Relaxed crystal structures

Sr4SnN4 (P-1), relaxed in HSE06:
{"group": "P-1", "cell": {"a": 6.4, "b": 6.475, "c": 9.518, "alpha": 71.55, "beta": 79.54, "gamma": 67.93}, "sites": [["Sr", "2i", 0.2273, 0.4268, 0.3257], ["Sr", "2i", 0.2319, 0.9566, 0.107], ["Sr", "2i", 0.2597, 0.7716, 0.5199], ["Sr", "2i", 0.272, 0.5102, 0.9314], ["Sn", "2i", 0.2839, 0.1518, 0.7438], ["N", "2i", 0.0215, 0.2986, 0.8917], ["N", "2i", 0.1061, 0.169, 0.5747], ["N", "2i", 0.4837, 0.368, 0.6937], ["N", "2i", 0.4914, 0.8227, 0.8646]]}

Mg4GeN4 (P-1), relaxed in HSE06:
{"group": "P-1", "cell": {"a": 5.363, "b": 5.381, "c": 8.08, "alpha": 71.42, "beta": 84.71, "gamma": 69.22}, "sites": [["Mg", "2i", 0.2275, 0.3209, 0.2997], ["Mg", "2i", 0.2353, 0.5566, 0.9263], ["Mg", "2i", 0.2419, 0.9776, 0.0877], ["Mg", "2i", 0.2536, 0.7412, 0.5029], ["Ge", "2i", 0.2215, 0.1063, 0.732], ["N", "2i", 0.0095, 0.9146, 0.6966], ["N", "2i", 0.0072, 0.3066, 0.8762], ["N", "2i", 0.3424, 0.3145, 0.5396], ["N", "2i", 0.4907, 0.8097, 0.887]]}

Ca4SnN4 (P-1), relaxed in HSE06:
{"group": "P-1", "cell": {"a": 6.087, "b": 6.072, "c": 9.16, "alpha": 85.41, "beta": 71.38, "gamma": 68.69}, "sites": [["Ca", "2i", 0.0369, 0.249, 0.4063], ["Ca", "2i", 0.2602, 0.248, 0.9942], ["Ca", "2i", 0.3124, 0.7317, 0.8063], ["Ca", "2i", 0.4468, 0.2625, 0.5746], ["Sn", "2i", 0.1037, 0.7191, 0.2378], ["N", "2i", 0.0845, 0.491, 0.8024], ["N", "2i", 0.1939, 0.0098, 0.6123], ["N", "2i", 0.3022, 0.5033, 0.3804], ["N", "2i", 0.3073, 0.8498, 0.0534]]}
